Relaxed structures: P-3m1 HfTe2(0001) on Pm-3m NiAl(111)

1 cell of HfTe2(0001) on 1 of NiAl(111), with [1-210] along [10-1]; the film is strained by +1.9% and +1.9% in the plane and −1.5% along its normal. The learned potential PET-MAD placed the film on the substrate, for up to three pairs of terminations. DFT then relaxed up to 6 Å on each side of the interface, with the rest of the substrate held and the rest of the film rigid, and the same atoms of each slab alone.

The interface (7 Al, 2 Hf, 7 Ni and 4 Te atoms), relaxed in r2SCAN+rVV10:
20
Lattice="4.0408 0 0 -2.0204 3.4994 0 0 0 38.4" pbc="T T F"
Al 2.017 1.165 7.681
Ni 2.018 3.498 8.49
Al -0.004 2.331 9.181
Ni 2.016 1.164 10.116
Al 2.019 3.498 10.912
Ni -0.002 2.331 11.725
Al 2.018 1.165 12.562
Ni 2.018 3.498 13.384
Al -0.002 2.332 14.209
Ni 2.018 1.166 15.035
Al 2.02 3.498 15.825
Ni 0.004 2.33 16.681
Al 2.025 1.164 17.583
Ni -2.014 3.496 18.135
Te 0.001 0 20.611
Hf 0.003 2.332 22.36
Te 2.013 1.171 24.042
Te 4.037 0.006 27.292
Hf 0.004 2.333 29.002
Te 2.019 1.171 30.72

The strained slab of P-3m1 HfTe2(0001) alone (2 Hf and 4 Te atoms), relaxed in r2SCAN+rVV10:
6
Lattice="4.0408 0 0 -2.0204 3.4994 0 0 0 24" pbc="T T F"
Te 2.02 3.498 6.92
Hf 0 2.326 8.639
Te 2.019 1.168 10.349
Te 0.002 0.004 13.652
Hf 0.01 2.332 15.361
Te 2.025 1.17 17.08

The interface (7 Al, 2 Hf, 7 Ni and 4 Te atoms), relaxed in r2SCAN+rVV10:
20
Lattice="4.0408 0 0 -2.0204 3.4994 0 0 0 38.4" pbc="T T F"
Ni 0.001 2.332 7.571
Al 2.02 1.166 8.084
Ni 0.001 0 8.919
Al -0.001 2.332 9.827
Ni 2.018 1.165 10.62
Al 2.02 3.499 11.413
Ni 0.001 2.333 12.264
Al 2.024 1.168 13.069
Ni 0.004 0.003 13.961
Al 0.003 2.338 14.701
Ni 2.022 1.175 15.543
Al 0.005 0.008 16.505
Ni 0.006 2.341 17.057
Al 2.023 1.176 17.982
Te 2.041 1.192 20.694
Hf 0.023 0.026 22.435
Te 0.02 2.36 24.113
Te 2.063 1.214 27.358
Hf 0.05 0.043 29.068
Te 0.046 2.38 30.786
